Relaxed structures from a DFT study of CHF3 adsorbed on β-Si3N4(0001) with 6.0 F and 6.0 NH per nm²

They can include metastable forms and reference structures, such as a clean host or a free molecule. Learned potentials proposed many of the starting structures, and made any amorphous part.

A slab (CF12H28N60Si45), relaxed in r2SCAN+rVV10 with the first 60 atoms held:
146
Lattice="13.1581 0 0 -6.5791 11.3953 0 0 0 25" pbc="T T F"
H 10.907 0.976 5
H 6.859 1.361 5
H 1.971 1.461 5
H 4.328 4.775 5
H 0.28 5.159 5
H 8.55 5.26 5
H -2.251 8.573 5
H 6.859 8.957 5
H 1.971 9.058 5
H 4.546 1.866 5.36
H -0.657 2.727 5.36
H 9.268 3.005 5.359
H -2.033 5.664 5.36
H 5.922 6.525 5.36
H 2.689 6.803 5.359
H 4.546 9.463 5.36
H -0.657 10.323 5.36
H -3.89 10.602 5.359
N 8.772 0 6.197
Si 10.487 0.212 6.197
Si 7.731 1.379 6.197
Si 1.52 2.207 6.197
N -0.203 2.392 6.197
N 4.609 2.426 6.197
N 8.752 2.779 6.197
N 2.193 3.798 6.197
Si 3.908 4.011 6.197
Si 1.152 5.177 6.197
Si 8.099 6.006 6.197
N -1.97 6.225 6.197
N 6.376 6.191 6.197
N 2.173 6.577 6.197
N -4.386 7.597 6.197
Si -2.672 7.809 6.197
Si 7.731 8.975 6.197
Si 1.52 9.804 6.197
N -0.203 9.989 6.197
N 4.609 10.023 6.197
N -4.406 10.375 6.197
N 4.386 0 7.649
N 10.985 1.02 7.649
N 1.97 1.372 7.649
N 6.782 1.406 7.649
Si 5.059 1.591 7.649
Si -1.152 2.42 7.649
Si 9.251 3.586 7.649
N -2.193 3.799 7.649
N 4.406 4.818 7.649
N 0.203 5.205 7.649
N 8.549 5.171 7.649
Si -1.52 5.389 7.649
Si 5.427 6.218 7.649
Si 2.672 7.384 7.649
N 4.386 7.597 7.649
N -2.173 8.617 7.649
N 1.97 8.969 7.649
N 6.782 9.003 7.649
Si 5.059 9.188 7.649
Si -1.152 10.017 7.649
Si -3.908 11.183 7.649
N 8.772 -0.001 9.104
Si 10.488 0.202 9.092
Si 7.738 1.385 9.092
Si 1.51 2.21 9.093
N -0.218 2.386 9.104
N 4.621 2.416 9.104
N 8.755 2.794 9.103
N 2.193 3.798 9.104
Si 3.909 4.001 9.093
Si 1.16 5.184 9.092
Si 8.089 6.01 9.092
N -1.958 6.214 9.104
N 6.36 6.186 9.105
N 2.176 6.593 9.104
N -4.386 7.598 9.105
Si -2.669 7.8 9.093
Si 7.739 8.984 9.093
Si 1.509 9.807 9.093
N -0.219 9.983 9.104
N 4.622 10.013 9.105
N -4.404 10.392 9.103
N 10.949 1.028 10.536
N 1.991 1.396 10.54
N 6.793 1.371 10.536
N 4.367 4.829 10.537
N 0.214 5.169 10.536
N 8.573 5.197 10.536
N -2.205 8.623 10.538
N 1.992 8.995 10.538
N 6.795 8.975 10.539
Si 5.077 1.588 10.57
Si -1.165 2.406 10.567
Si 9.243 3.603 10.569
Si -1.502 5.386 10.569
Si 5.416 6.205 10.571
Si 2.664 7.401 10.571
Si 5.077 9.187 10.572
Si -1.161 10.003 10.572
Si -3.912 11.198 10.57
N 4.387 -0.001 10.668
N -2.194 3.798 10.668
N 4.386 7.599 10.674
N -0.146 2.359 11.942
N 4.613 2.499 11.941
N 8.689 2.744 11.943
N 6.438 6.152 11.945
N -1.967 6.293 11.944
N 2.108 6.542 11.946
N -0.143 9.955 11.949
N 4.612 10.098 11.946
N -4.458 10.337 11.947
Si 10.463 0.231 11.981
Si 7.728 1.352 11.981
Si 1.54 2.219 11.98
Si 3.887 4.026 11.982
Si 1.148 5.148 11.981
Si 8.125 6.016 11.981
Si -2.691 7.822 11.981
Si 7.732 8.949 11.982
Si 1.543 9.816 11.983
N 8.772 0 12.134
N 2.193 3.796 12.135
N -4.385 7.596 12.134
H 4.678 1.993 12.815
H -0.613 2.601 12.807
H 9.123 3.034 12.811
H -1.94 5.77 12.811
H 5.971 6.385 12.812
H 2.547 6.827 12.812
H 4.629 9.571 12.811
H -0.607 10.227 12.809
H -3.939 10.566 12.788
F 10.925 1.072 13.255
F 6.775 1.336 13.258
F 2.006 1.403 13.272
F 4.346 4.867 13.256
F 0.19 5.124 13.255
F 8.623 5.196 13.255
F -2.232 8.655 13.259
F 6.774 8.928 13.257
F 2.047 8.996 13.254
F -2.3 11.376 14.192
F 4.349 1.982 15.037
C 4.002 0.714 15.293
H 2.941 0.645 15.532
F 4.76 0.26 16.289
